Relaxed point defects in LaTiSbO6 (P312)

Each is one defect in a periodic cell, named by the atoms that it adds and removes. Nearby atoms may have rearranged, and its site needn't be the most stable one. Unless it was free, the lattice is the bulk crystal's, which may come from another functional.

Ti in place of one O atom (La8O47Sb8Ti9, charge +4), loosely relaxed in r2SCAN:
72
Lattice="0 0 -10.3734 -5.2254 -9.0507 0 -10.4508 0 0" pbc="T T T"
La -8.231 -4.159 -10.368
La -5.347 -0.091 -10.356
O -3.88 -6.321 -9.099
O -11.441 -7.271 -8.989
O -8.842 -6.099 -9.008
O -5.952 -4.809 -9.022
O -6.338 -1.842 -8.966
O -10.926 -4.447 -8.926
O -3.656 -2.977 -8.894
O -9.017 -2.54 -8.914
O -1.142 -1.771 -8.871
O -3.408 -0.093 -8.914
O -8.468 -0.003 -8.916
Sb -7.722 -7.556 -8.052
Sb -13.062 -7.522 -7.903
Ti -10.37 -6.037 -7.882
Sb -5.291 -3.063 -7.861
Sb -10.52 -2.963 -7.676
Ti -7.854 -1.476 -7.691
Ti -2.754 -1.473 -7.75
Ti -5.289 -6.037 -7.431
O -12.172 -6.133 -6.857
O -12.333 -9.024 -6.771
O -14.707 -7.432 -6.766
O -9.338 -7.29 -6.835
O -6.971 -3.009 -6.822
O -9.858 -4.522 -6.661
O -4.561 -4.527 -6.706
O -4.395 -1.714 -6.727
O -2.07 -0.076 -6.69
O -1.711 -2.823 -6.632
O -9.482 -1.657 -6.603
O -6.755 -6.254 -6.44
La -10.31 -8.937 -5.252
La -7.992 -4.607 -5.194
La -12.936 -4.523 -5.213
La -0.149 -0.021 -5.206
O -8.755 -2.828 -3.757
O -14.057 -6.252 -3.681
O -11.028 -4.595 -3.747
O -11.417 -1.734 -3.737
O -6.101 -1.61 -3.664
O -8.442 -9.016 -3.592
O -11.469 -7.409 -3.619
O -6.263 -7.324 -3.602
O -5.85 -4.479 -3.617
O -8.654 -0.008 -3.569
O -8.76 -6.171 -3.474
O -3.473 -2.937 -3.539
Ti -5.226 -6.036 -2.856
Sb -10.402 -3.062 -2.696
Ti -7.761 -1.52 -2.702
Ti -2.557 -1.449 -2.578
Sb -13.121 -7.574 -2.497
Ti -10.512 -6.119 -2.536
Sb -5.156 -2.959 -2.539
Sb -7.845 -7.527 -2.384
O -12.172 -6.204 -1.471
O -6.779 -2.818 -1.495
O -9.254 -2.003 -1.458
O -7.073 -9.019 -1.415
O -9.519 -7.381 -1.388
O -4.381 -7.259 -1.361
O -10.048 -4.566 -1.435
O -11.867 -2.575 -1.426
O -4.13 -1.712 -1.428
O -7.314 -0.049 -1.431
O -4.538 -4.611 -1.272
O -6.724 -6.16 -1.21
Ti -5.151 -5.879 -0.087
La -12.652 -4.23 -0.014
La -10.292 -0.544 -0.044

Ti in place of one O atom (La8O47Sb8Ti9, charge +6), loosely relaxed in r2SCAN:
72
Lattice="0 0 -10.3734 -5.2254 -9.0507 0 -10.4508 0 0" pbc="T T T"
O -3.973 -6.382 -9.093
O -5.892 -4.767 -9.103
O -6.236 -1.7 -8.968
O -11.494 -7.29 -8.945
O -10.837 -4.525 -8.914
O -3.573 -2.937 -8.901
O -8.899 -2.675 -8.903
O -11.51 -1.881 -8.913
O -8.561 -0.035 -8.926
O -3.171 -0.009 -8.907
O -8.839 -6.299 -8.811
Sb -13.132 -7.565 -7.905
Sb -5.245 -2.984 -7.905
Ti -10.543 -6.033 -7.76
Ti -2.632 -1.567 -7.782
Ti -7.82 -1.476 -7.794
Sb -10.418 -3.01 -7.677
Sb -8.088 -7.636 -7.615
Ti -5.198 -5.944 -7.533
O -6.879 -6.291 -6.854
O -12.3 -6.077 -6.901
O -4.32 -7.387 -6.782
O -6.88 -2.943 -6.833
O -4.274 -1.687 -6.768
O -12.436 -9.018 -6.743
O -4.593 -4.48 -6.699
O -1.934 -0.017 -6.694
O -9.661 -7.361 -6.558
O -9.878 -4.567 -6.594
O -1.622 -2.772 -6.632
O -9.394 -1.727 -6.612
La -12.972 -4.44 -5.177
La -7.915 -4.446 -5.177
La -10.397 -0.103 -5.185
La -5.318 -0.097 -5.134
O -1.023 -1.709 -3.764
O -6.251 -7.321 -3.704
O -13.989 -6.296 -3.722
O -11.087 -4.573 -3.74
O -8.815 -2.801 -3.743
O -8.539 -8.96 -3.606
O -11.421 -7.442 -3.576
O -5.803 -4.508 -3.641
O -3.527 -2.877 -3.565
O -6.194 -1.735 -3.623
O -8.722 -6.036 -3.482
O -8.604 -0.038 -3.511
Ti -5.167 -6.081 -2.94
Sb -10.465 -3.024 -2.703
Ti -10.506 -6.079 -2.59
Ti -2.622 -1.394 -2.62
Sb -13.076 -7.599 -2.466
Sb -7.838 -7.472 -2.48
Sb -5.171 -2.998 -2.493
Ti -7.779 -1.571 -2.549
O -7.101 -8.958 -1.479
O -6.819 -2.948 -1.453
O -9.434 -7.224 -1.378
O -4.354 -7.247 -1.392
O -12.136 -6.236 -1.447
O -10.177 -4.522 -1.412
O -1.471 -2.499 -1.438
O -9.302 -2.02 -1.418
O -4.186 -1.673 -1.439
O -7.254 -0.08 -1.386
O -4.419 -4.589 -1.346
O -6.663 -6.139 -1.235
Ti -5.116 -5.808 -0.195
La -12.539 -4.241 -0.072
La -10.389 -0.524 -0.109
La -10.437 -8.996 -0.009
La -8.315 -4.372 -0.007

Ti in place of one O atom (La8O47Sb8Ti9, charge +3, atomic moments summing to 0.9 μB), loosely relaxed in r2SCAN:
72
Lattice="0 0 -10.3734 -5.2254 -9.0507 0 -10.4508 0 0" pbc="T T T"
La -8.202 -4.165 -10.36
La -5.336 -0.083 -10.356
O -11.448 -7.269 -8.981
O -3.857 -6.28 -9.021
O -8.839 -6.095 -9.003
O -13.724 -9.031 -8.896
O -5.992 -4.74 -8.895
O -10.961 -4.448 -8.922
O -3.666 -2.956 -8.892
O -9.002 -2.554 -8.899
O -6.346 -1.805 -8.95
O -1.134 -1.748 -8.877
O -3.398 -0.075 -8.923
Sb -7.728 -7.545 -8.039
Sb -13.064 -7.505 -7.882
Ti -10.37 -6.033 -7.875
Sb -5.312 -3.059 -7.861
Ti -2.753 -1.47 -7.769
Sb -10.527 -2.956 -7.687
Ti -7.862 -1.46 -7.678
Ti -5.281 -5.995 -7.396
O -12.34 -9.011 -6.754
O -9.351 -7.295 -6.829
O -12.147 -6.134 -6.83
O -6.971 -2.953 -6.779
O -14.696 -7.399 -6.724
O -9.839 -4.508 -6.676
O -4.393 -1.704 -6.739
O -2.062 -0.066 -6.701
O -4.577 -4.489 -6.646
O -1.721 -2.823 -6.645
O -9.505 -1.638 -6.609
O -6.764 -6.283 -6.43
La -10.313 -8.957 -5.251
La -5.38 -9.049 -5.199
La -7.967 -4.604 -5.194
La -12.944 -4.513 -5.209
O -14.049 -6.278 -3.738
O -11.045 -4.588 -3.745
O -5.844 -4.493 -3.656
O -8.746 -2.857 -3.744
O -11.401 -1.715 -3.723
O -6.079 -1.643 -3.652
O -8.437 -9.02 -3.599
O -11.456 -7.417 -3.643
O -6.259 -7.319 -3.599
O -3.471 -2.923 -3.557
O -8.613 -0.039 -3.611
O -8.778 -6.194 -3.518
Ti -5.189 -6.028 -2.832
Sb -10.402 -3.062 -2.69
Ti -7.736 -1.536 -2.707
Ti -10.507 -6.12 -2.556
Ti -2.566 -1.458 -2.577
Sb -13.118 -7.588 -2.53
Sb -5.141 -3.015 -2.519
Sb -7.838 -7.517 -2.392
O -12.164 -6.216 -1.492
O -10.007 -4.577 -1.454
O -6.778 -2.838 -1.49
O -9.261 -1.984 -1.466
O -7.282 -0.057 -1.455
O -7.089 -9.029 -1.416
O -9.525 -7.388 -1.408
O -4.35 -7.329 -1.427
O -4.521 -4.657 -1.392
O -11.893 -2.624 -1.44
O -4.131 -1.731 -1.423
O -6.777 -6.157 -1.245
La -10.291 -0.498 -0.069
Ti -5.22 -5.963 -0.022
La -12.71 -4.261 -0.014

Ti in place of one O atom (La8O47Sb8Ti9, charge +5, atomic moments summing to 0.7 μB), loosely relaxed in r2SCAN:
72
Lattice="0 0 -10.3734 -5.2254 -9.0507 0 -10.4508 0 0" pbc="T T T"
La -8.212 -4.181 -10.37
La -5.325 -0.086 -10.369
O -3.906 -6.348 -9.094
O -5.92 -4.812 -9.062
O -11.45 -7.287 -8.97
O -6.338 -1.834 -8.972
O -8.814 -6.118 -8.91
O -10.928 -4.477 -8.905
O -3.648 -2.948 -8.889
O -9.013 -2.577 -8.907
O -1.145 -1.813 -8.898
O -3.367 -0.052 -8.911
O -8.495 -0.027 -8.921
Sb -13.081 -7.555 -7.908
Sb -7.869 -7.553 -7.881
Sb -5.292 -3.036 -7.858
Ti -10.451 -6.031 -7.835
Ti -2.734 -1.499 -7.773
Sb -10.519 -2.969 -7.674
Ti -7.861 -1.486 -7.705
Ti -5.215 -5.99 -7.5
O -12.219 -6.133 -6.868
O -12.369 -9.036 -6.758
O -14.731 -7.419 -6.781
O -6.962 -3.009 -6.819
O -9.457 -7.295 -6.728
O -6.826 -6.249 -6.661
O -4.567 -4.514 -6.694
O -4.372 -1.695 -6.743
O -2.015 -0.024 -6.72
O -9.92 -4.524 -6.616
O -1.709 -2.771 -6.624
O -9.472 -1.679 -6.604
La -10.388 -8.984 -5.197
La -7.998 -4.592 -5.188
La -12.903 -4.502 -5.187
La -0.084 -0.052 -5.19
O -8.748 -2.829 -3.754
O -14.039 -6.257 -3.694
O -11.019 -4.598 -3.73
O -11.412 -1.742 -3.745
O -6.103 -1.628 -3.652
O -8.455 -9.015 -3.598
O -11.458 -7.404 -3.599
O -6.264 -7.315 -3.649
O -5.845 -4.48 -3.634
O -3.47 -2.934 -3.551
O -8.63 -0.012 -3.561
O -8.752 -6.148 -3.467
Ti -5.217 -6.04 -2.894
Sb -10.393 -3.059 -2.691
Ti -7.749 -1.526 -2.674
Ti -2.556 -1.444 -2.594
Sb -13.11 -7.572 -2.489
Ti -10.501 -6.112 -2.512
Sb -5.144 -2.968 -2.538
Sb -7.84 -7.524 -2.41
O -12.169 -6.202 -1.454
O -6.764 -2.836 -1.484
O -7.059 -9.009 -1.442
O -9.495 -7.365 -1.378
O -4.374 -7.26 -1.372
O -10.057 -4.557 -1.41
O -11.854 -2.553 -1.426
O -9.24 -2.013 -1.447
O -4.117 -1.718 -1.428
O -7.299 -0.049 -1.421
O -4.503 -4.609 -1.308
O -6.707 -6.154 -1.231
Ti -5.139 -5.871 -0.148
La -10.313 -0.553 -0.066
La -12.625 -4.211 -0.041

Ti in place of one La atom (La7O48Sb8Ti9, charge +1), loosely relaxed in r2SCAN:
72
Lattice="0 0 -10.3734 -5.2254 -9.0507 0 -10.4508 0 0" pbc="T T T"
Ti -1.341 -0.05 -9.922
O -0.982 -1.599 -8.975
O -3.056 -0.025 -9.043
O -6.223 -7.558 -8.942
O -11.409 -7.283 -8.906
O -8.786 -6.241 -8.851
O -5.888 -4.593 -8.901
O -11.093 -4.484 -8.898
O -8.779 -2.846 -8.891
O -6.181 -1.704 -8.93
O -8.352 -0.009 -8.942
O -3.582 -6.183 -8.844
O -3.562 -2.851 -8.841
Ti -7.841 -1.447 -7.883
Sb -13.051 -7.556 -7.81
Ti -10.46 -6 -7.784
Ti -5.163 -6.003 -7.758
Sb -10.396 -2.996 -7.815
Sb -5.259 -3.04 -7.831
Sb -7.865 -7.515 -7.687
Ti -2.668 -1.59 -7.633
O -9.493 -1.627 -6.756
O -12.387 -9.049 -6.679
O -14.707 -7.382 -6.719
O -9.535 -7.415 -6.698
O -12.076 -6.212 -6.704
O -6.808 -6.236 -6.692
O -9.783 -4.517 -6.699
O -4.553 -4.539 -6.705
O -12.062 -2.823 -6.731
O -6.854 -2.828 -6.724
O -4.284 -1.658 -6.712
O -2.004 -0.027 -6.683
La -15.626 -9.041 -5.133
La -13.054 -4.641 -5.137
La -7.804 -4.405 -5.14
La -5.341 -0.018 -5.11
O -13.755 -9.039 -3.658
O -11.463 -7.306 -3.726
O -8.805 -6.212 -3.703
O -3.617 -6.211 -3.71
O -11.132 -4.511 -3.687
O -5.892 -4.546 -3.678
O -8.863 -2.804 -3.714
O -3.599 -2.833 -3.71
O -6.263 -1.725 -3.713
O -6.168 -7.419 -3.599
O -1.003 -1.645 -3.644
O -3.241 -0.011 -3.608
Sb -13.088 -7.523 -2.582
Sb -7.831 -7.518 -2.575
Ti -10.437 -6.027 -2.625
Sb -10.476 -3 -2.566
Sb -5.282 -3.012 -2.604
Ti -2.673 -1.585 -2.636
Ti -5.211 -6.055 -2.477
Ti -7.937 -1.507 -2.498
O -12.361 -9.044 -1.551
O -9.48 -7.377 -1.506
O -12.032 -6.239 -1.496
O -6.894 -6.188 -1.466
O -9.813 -4.549 -1.513
O -4.581 -4.482 -1.485
O -1.699 -2.86 -1.503
O -6.896 -2.819 -1.479
O -9.46 -1.743 -1.461
O -4.281 -1.663 -1.521
O -4.195 -7.204 -1.432
O -7.17 -9.038 -1.289
La -10.601 -9.02 -0.056
La -13.086 -4.606 -0.044
La -7.889 -4.484 -0.036

Ti in place of one Sb atom (La8O48Sb7Ti9, charge -1), relaxed in r2SCAN:
72
Lattice="0 0 -10.3734 -5.2254 -9.0507 0 -10.4508 0 0" pbc="T T T"
La -10.467 -9.027 -10.345
La -2.632 -4.553 -10.346
La -7.835 -4.53 -10.318
La -10.423 -0.001 -10.344
O -6.177 -7.377 -8.863
O -11.443 -7.342 -8.875
O -14.047 -6.24 -8.873
O -8.815 -6.213 -8.878
O -11.14 -4.541 -8.864
O -5.888 -4.529 -8.882
O -8.81 -2.841 -8.881
O -3.59 -2.832 -8.874
O -6.199 -1.662 -8.863
O -0.981 -1.694 -8.876
O -8.472 0 -8.879
O -3.268 -0.004 -8.876
Ti -13.062 -7.542 -7.776
Sb -7.838 -7.524 -7.778
Ti -10.539 -6.086 -7.783
Ti -5.136 -6.087 -7.777
Sb -10.434 -3.029 -7.781
Sb -5.245 -3.03 -7.778
Ti -2.614 -1.512 -7.78
Ti -7.84 -1.406 -7.785
O -9.5 -7.381 -6.696
O -14.686 -7.344 -6.684
O -12.077 -6.247 -6.681
O -6.862 -6.213 -6.679
O -9.789 -4.53 -6.679
O -4.537 -4.542 -6.696
O -6.867 -2.843 -6.679
O -1.638 -2.834 -6.685
O -9.477 -1.664 -6.697
O -4.246 -1.695 -6.684
O -7.204 0.001 -6.685
O -1.955 -0.006 -6.685
La -15.661 -9.03 -5.214
La -13.048 -4.552 -5.214
La -7.841 -4.523 -5.243
La -5.26 -0.001 -5.215
O -11.423 -7.351 -3.69
O -6.194 -7.363 -3.689
O -8.819 -6.213 -3.686
O -3.597 -6.216 -3.69
O -11.113 -4.533 -3.689
O -5.886 -4.534 -3.688
O -8.811 -2.83 -3.687
O -3.577 -2.844 -3.687
O -6.205 -1.685 -3.687
O -0.978 -1.678 -3.685
O -8.49 -0.009 -3.693
O -3.285 -0.01 -3.688
Sb -13.063 -7.542 -2.592
Sb -7.839 -7.548 -2.594
Ti -10.441 -6.03 -2.592
Ti -5.236 -6.031 -2.595
Sb -10.454 -3.016 -2.592
Sb -5.223 -3.018 -2.594
Ti -7.839 -1.521 -2.593
Ti -2.615 -1.511 -2.593
O -9.482 -7.364 -1.498
O -4.254 -7.355 -1.496
O -12.077 -6.22 -1.493
O -6.855 -6.219 -1.498
O -9.79 -4.534 -1.5
O -4.564 -4.535 -1.499
O -6.869 -2.836 -1.501
O -1.651 -2.845 -1.5
O -9.472 -1.686 -1.497
O -4.249 -1.681 -1.498
O -7.183 -0.01 -1.496
O -1.942 -0.011 -1.501

Sb in place of one O atom (La8O47Sb9Ti8, charge +5), loosely relaxed in r2SCAN:
72
Lattice="0 0 -10.3734 -5.2254 -9.0507 0 -10.4508 0 0" pbc="T T T"
La -5.118 -0.236 -10.361
La -8.052 -4.151 -10.321
O -3.628 -6.063 -8.971
O -13.932 -9.017 -8.912
O -8.374 -8.983 -8.871
O -11.387 -7.475 -8.933
O -11.099 -4.577 -8.92
O -5.868 -4.613 -8.9
O -3.797 -2.675 -8.857
O -9.139 -2.627 -8.938
O -1.29 -1.94 -8.886
O -6.476 -1.757 -8.941
O -8.74 -6.18 -8.816
Sb -13.096 -7.55 -7.944
Ti -10.501 -6.079 -7.927
Sb -5.398 -2.917 -7.773
Sb -10.627 -3.063 -7.69
Ti -8.017 -1.471 -7.741
Sb -7.981 -7.553 -7.627
Ti -2.752 -1.5 -7.614
Ti -5.112 -5.794 -7.453
O -4.259 -7.287 -6.777
O -12.136 -6.258 -6.823
O -6.798 -6.244 -6.784
O -7.071 -2.919 -6.755
O -7.126 -9.038 -6.67
O -9.976 -4.574 -6.651
O -4.452 -1.52 -6.714
O -7.353 -0.007 -6.721
O -9.549 -7.285 -6.57
O -4.576 -4.351 -6.551
O -1.818 -2.851 -6.602
O -9.612 -1.743 -6.636
La -8.103 -4.599 -5.175
La -10.286 -0.006 -5.176
La -10.632 -8.934 -5.108
La -12.793 -4.707 -5.104
O -6.317 -7.419 -3.758
O -11.51 -7.213 -3.653
O -14.111 -6.349 -3.709
O -10.884 -4.529 -3.737
O -5.863 -4.524 -3.683
O -8.626 -2.787 -3.734
O -11.307 -1.685 -3.715
O -8.846 -6.287 -3.603
O -5.971 -1.692 -3.57
O -3.343 -0.115 -3.604
O -8.389 -0.024 -3.6
O -3.385 -3.105 -3.513
Ti -5.322 -6.11 -2.944
Sb -10.265 -3.022 -2.674
Ti -2.5 -1.543 -2.684
Ti -7.613 -1.5 -2.592
Sb -7.911 -7.612 -2.52
Sb -13.06 -7.533 -2.457
Sb -5.085 -3.12 -2.516
Ti -10.471 -6.06 -2.439
O -4.381 -7.482 -1.454
O -6.839 -6.196 -1.505
O -12.188 -6.075 -1.463
O -9.794 -4.55 -1.468
O -1.938 -0.029 -1.477
O -12.31 -9.038 -1.437
O -9.553 -7.43 -1.432
O -6.665 -2.841 -1.417
O -11.746 -2.602 -1.422
O -9.144 -1.934 -1.428
O -4.62 -4.875 -1.28
O -3.963 -2.006 -1.341
La -10.499 -0.68 -0.056
Sb -5.288 -6.329 -0.009
La -2.476 -4.054 -0.01

Sb in place of one O atom (La8O47Sb9Ti8, charge -1), loosely relaxed in r2SCAN:
72
Lattice="0 0 -10.3734 -5.2254 -9.0507 0 -10.4508 0 0" pbc="T T T"
La -2.786 -4.589 -10.315
La -5.495 -0.076 -10.347
Sb -6.161 -7.053 -9.752
O -8.949 -2.612 -8.933
O -13.488 -8.996 -8.848
O -8.889 -9.02 -8.796
O -11.377 -7.262 -8.812
O -8.973 -5.791 -8.832
O -11.334 -4.329 -8.803
O -3.596 -2.796 -8.821
O -6.281 -1.763 -8.845
O -1.056 -1.454 -8.846
O -5.828 -4.491 -8.73
O -13.903 -6.105 -8.64
Sb -7.94 -7.404 -7.856
Ti -2.76 -1.362 -7.867
Ti -10.519 -5.825 -7.85
Sb -10.552 -2.828 -7.772
Sb -5.244 -2.995 -7.664
Sb -12.982 -7.525 -7.636
Ti -7.799 -1.49 -7.599
Ti -5.103 -6.004 -7.44
O -9.496 -1.528 -6.689
O -7.507 -8.945 -6.622
O -14.685 -7.518 -6.606
O -9.429 -7.012 -6.648
O -6.763 -6.246 -6.551
O -9.958 -4.314 -6.62
O -6.98 -2.896 -6.626
O -1.664 -2.541 -6.603
O -4.321 -1.641 -6.612
O -7.015 -0.021 -6.622
O -12.047 -6.21 -6.529
O -4.468 -4.443 -6.542
La -10.152 -8.835 -5.193
La -8.032 -4.781 -5.212
La -12.879 -4.379 -5.199
La -0.344 -0.141 -5.212
O -6.172 -7.362 -3.778
O -8.958 -6.606 -3.793
O -5.848 -4.431 -3.821
O -8.737 -2.995 -3.779
O -3.559 -6.157 -3.747
O -11.012 -4.791 -3.704
O -3.487 -2.857 -3.652
O -11.358 -1.962 -3.689
O -6.111 -1.557 -3.72
O -3.017 -0.171 -3.713
O -8.677 -0.086 -3.714
O -11.489 -7.564 -3.613
Ti -7.815 -1.57 -2.852
Ti -5.264 -5.949 -2.781
Sb -5.161 -2.966 -2.66
Sb -7.76 -7.655 -2.589
Sb -13.2 -7.586 -2.644
Sb -10.377 -3.291 -2.63
Ti -10.46 -6.3 -2.487
Ti -2.472 -1.62 -2.438
O -7.008 -5.994 -1.872
O -4.361 -7.315 -1.561
O -6.763 -2.725 -1.56
O -9.283 -2.095 -1.556
O -1.701 -0.101 -1.57
O -9.429 -7.604 -1.482
O -12.102 -6.374 -1.454
O -9.707 -4.787 -1.522
O -4.626 -4.52 -1.536
O -4.146 -1.695 -1.471
O -7.484 -0.095 -1.478
O -11.973 -3.01 -1.447
La -9.879 -0.493 -0.081
La -7.734 -4.335 -0.006

Sb in place of one O atom (La8O47Sb9Ti8, charge +6, atomic moments summing to 0.7 μB), loosely relaxed in r2SCAN:
72
Lattice="0 0 -10.3734 -5.2254 -9.0507 0 -10.4508 0 0" pbc="T T T"
La -5.126 -0.243 -10.366
La -8.081 -4.142 -10.329
O -3.706 -6.153 -9.01
O -5.885 -4.775 -9.007
O -6.482 -1.836 -8.962
O -8.389 -8.982 -8.867
O -11.4 -7.493 -8.926
O -11.104 -4.575 -8.92
O -3.799 -2.721 -8.867
O -9.159 -2.635 -8.932
O -1.296 -1.936 -8.895
O -8.691 -0.015 -8.908
O -8.767 -6.178 -8.793
Sb -13.093 -7.612 -7.929
Ti -10.529 -6.078 -7.93
Sb -5.379 -2.929 -7.766
Sb -10.645 -3.063 -7.685
Ti -8.019 -1.519 -7.744
Sb -8.024 -7.558 -7.604
Ti -2.757 -1.493 -7.625
Ti -5.141 -5.856 -7.439
O -12.199 -6.253 -6.854
O -4.277 -7.337 -6.789
O -6.822 -6.251 -6.775
O -7.068 -3.002 -6.793
O -7.149 -9.037 -6.661
O -4.461 -1.526 -6.727
O -7.344 -0.057 -6.715
O -10.05 -4.586 -6.625
O -4.575 -4.386 -6.602
O -1.828 -2.826 -6.598
O -9.593 -1.782 -6.617
O -9.583 -7.268 -6.543
La -8.151 -4.584 -5.166
La -10.295 -0.038 -5.166
La -10.628 -8.939 -5.099
La -12.748 -4.687 -5.111
O -6.301 -7.413 -3.716
O -14.088 -6.339 -3.717
O -10.848 -4.53 -3.737
O -5.868 -4.519 -3.683
O -8.629 -2.759 -3.735
O -11.317 -1.695 -3.733
O -11.48 -7.204 -3.64
O -5.983 -1.676 -3.586
O -3.334 -0.078 -3.599
O -8.402 -0.004 -3.58
O -8.783 -6.224 -3.523
O -3.383 -3.077 -3.542
Ti -5.289 -6.095 -2.971
Sb -10.262 -3.006 -2.675
Ti -2.506 -1.521 -2.701
Ti -7.614 -1.495 -2.581
Sb -7.898 -7.603 -2.487
Sb -13.037 -7.525 -2.457
Sb -5.081 -3.089 -2.544
Ti -10.46 -6.049 -2.414
O -12.185 -6.067 -1.452
O -1.921 -0.014 -1.468
O -12.309 -9.032 -1.43
O -9.535 -7.411 -1.403
O -4.372 -7.434 -1.425
O -6.779 -6.171 -1.396
O -9.852 -4.522 -1.431
O -6.657 -2.844 -1.429
O -11.739 -2.551 -1.432
O -3.96 -1.974 -1.367
O -9.139 -1.933 -1.416
O -4.535 -4.806 -1.333
Sb -5.202 -6.166 -0.059
La -10.493 -0.66 -0.06
La -2.402 -4.004 -0.041

Sb in place of one La atom (La7O48Sb9Ti8, charge +2), loosely relaxed in r2SCAN:
72
Lattice="0 0 -10.3734 -5.2254 -9.0507 0 -10.4508 0 0" pbc="T T T"
La -7.696 -4.427 -10.366
La -2.794 -4.42 -10.366
La -5.246 -0.2 -10.372
Sb -0.029 -0.002 -10.368
O -6.082 -7.576 -9.085
O -0.891 -1.47 -9.078
O -8.783 -0.012 -9.085
O -11.424 -7.434 -8.955
O -8.785 -6.16 -8.951
O -11.203 -4.517 -8.952
O -8.565 -9.033 -8.903
O -3.568 -6.176 -8.899
O -5.776 -4.543 -8.863
O -8.831 -2.887 -8.898
O -3.666 -2.704 -8.867
O -6.312 -1.792 -8.863
Sb -13.107 -7.605 -7.934
Sb -7.792 -7.529 -7.929
Ti -10.471 -6.037 -7.926
Sb -10.518 -2.974 -7.923
Ti -5.121 -5.983 -7.723
Sb -5.251 -3.012 -7.709
Ti -7.891 -1.638 -7.726
Ti -2.728 -1.423 -7.732
O -6.804 -6.221 -6.84
O -1.702 -2.778 -6.844
O -7.248 -0.067 -6.843
O -7.186 -9.008 -6.73
O -14.685 -7.386 -6.727
O -9.404 -7.255 -6.745
O -12.054 -6.358 -6.743
O -9.953 -4.509 -6.741
O -4.466 -4.523 -6.658
O -6.949 -2.938 -6.658
O -9.543 -1.709 -6.722
O -4.33 -1.581 -6.662
La -5.245 -9.038 -5.18
La -10.487 -8.754 -5.187
La -12.824 -4.684 -5.178
La -8.109 -4.675 -5.182
O -6.031 -4.534 -3.692
O -3.549 -2.945 -3.707
O -6.162 -1.585 -3.702
O -13.743 -9.004 -3.642
O -6.262 -7.386 -3.633
O -11.537 -7.237 -3.623
O -8.885 -6.34 -3.612
O -10.988 -4.497 -3.62
O -11.404 -1.699 -3.639
O -3.69 -6.218 -3.522
O -8.795 -2.764 -3.516
O -3.261 -0.064 -3.521
Sb -5.248 -3.021 -2.652
Ti -5.367 -6.001 -2.613
Ti -2.612 -1.638 -2.648
Ti -7.758 -1.419 -2.632
Sb -7.844 -7.605 -2.434
Sb -13.145 -7.526 -2.439
Ti -10.471 -6.027 -2.43
Sb -10.428 -2.962 -2.437
O -12.375 -9.028 -1.463
O -6.925 -6.189 -1.453
O -4.717 -4.548 -1.493
O -1.667 -2.883 -1.469
O -6.831 -2.706 -1.493
O -4.183 -1.803 -1.5
O -9.525 -7.43 -1.411
O -12.16 -6.156 -1.41
O -9.743 -4.506 -1.408
O -4.414 -7.571 -1.288
O -9.616 -1.456 -1.281
O -1.721 -0.014 -1.281

Sb in place of one La atom (La7O48Sb9Ti8, charge +1, atomic moments summing to 0.9 μB), relaxed in r2SCAN:
72
Lattice="0 0 -10.3734 -5.2254 -9.0507 0 -10.4508 0 0" pbc="T T T"
Sb -5.253 -9.049 -10.366
La -7.721 -4.447 -10.367
La -2.777 -4.44 -10.368
La -5.241 -0.162 -10.367
O -6.122 -7.463 -8.979
O -0.959 -1.552 -8.98
O -8.665 -0.035 -8.98
O -8.544 -9.018 -8.895
O -11.413 -7.423 -8.92
O -14.019 -6.205 -8.895
O -8.8 -6.153 -8.917
O -11.205 -4.528 -8.921
O -5.791 -4.54 -8.878
O -8.85 -2.875 -8.898
O -3.653 -2.724 -8.874
O -6.294 -1.777 -8.874
Sb -13.086 -7.593 -7.87
Sb -7.815 -7.516 -7.864
Ti -10.472 -6.036 -7.895
Sb -10.518 -2.994 -7.868
Ti -5.162 -6.02 -7.764
Ti -7.895 -1.587 -7.771
Ti -2.689 -1.438 -7.76
Sb -5.248 -3.014 -7.717
O -6.823 -6.195 -6.781
O -1.707 -2.795 -6.783
O -7.219 -0.063 -6.782
O -7.196 -9.017 -6.705
O -14.691 -7.374 -6.705
O -9.432 -7.278 -6.719
O -12.065 -6.322 -6.717
O -9.923 -4.516 -6.719
O -4.489 -4.532 -6.679
O -6.941 -2.916 -6.679
O -9.524 -1.717 -6.702
O -4.313 -1.602 -6.674
La -5.241 -9.05 -5.184
La -10.482 -8.846 -5.182
La -12.904 -4.634 -5.181
La -8.039 -4.619 -5.18
O -13.735 -9.014 -3.659
O -6.253 -7.379 -3.657
O -6.006 -4.534 -3.687
O -3.556 -2.916 -3.687
O -11.42 -1.705 -3.657
O -6.182 -1.603 -3.684
O -11.513 -7.267 -3.641
O -8.876 -6.309 -3.64
O -3.672 -6.198 -3.581
O -11.023 -4.509 -3.644
O -8.792 -2.788 -3.58
O -3.285 -0.061 -3.581
Ti -5.334 -6.023 -2.599
Sb -5.249 -3.019 -2.646
Ti -2.604 -1.589 -2.602
Ti -7.809 -1.439 -2.592
Sb -7.86 -7.593 -2.497
Sb -13.128 -7.514 -2.492
Ti -10.471 -6.03 -2.464
Sb -10.43 -2.989 -2.493
O -12.396 -9.019 -1.465
O -6.923 -6.21 -1.465
O -4.7 -4.545 -1.491
O -12.098 -2.874 -1.467
O -6.843 -2.731 -1.488
O -4.2 -1.786 -1.487
O -4.374 -7.466 -1.381
O -9.533 -7.421 -1.443
O -12.144 -6.152 -1.44
O -9.741 -4.523 -1.441
O -9.537 -1.547 -1.383
O -1.837 -0.036 -1.382
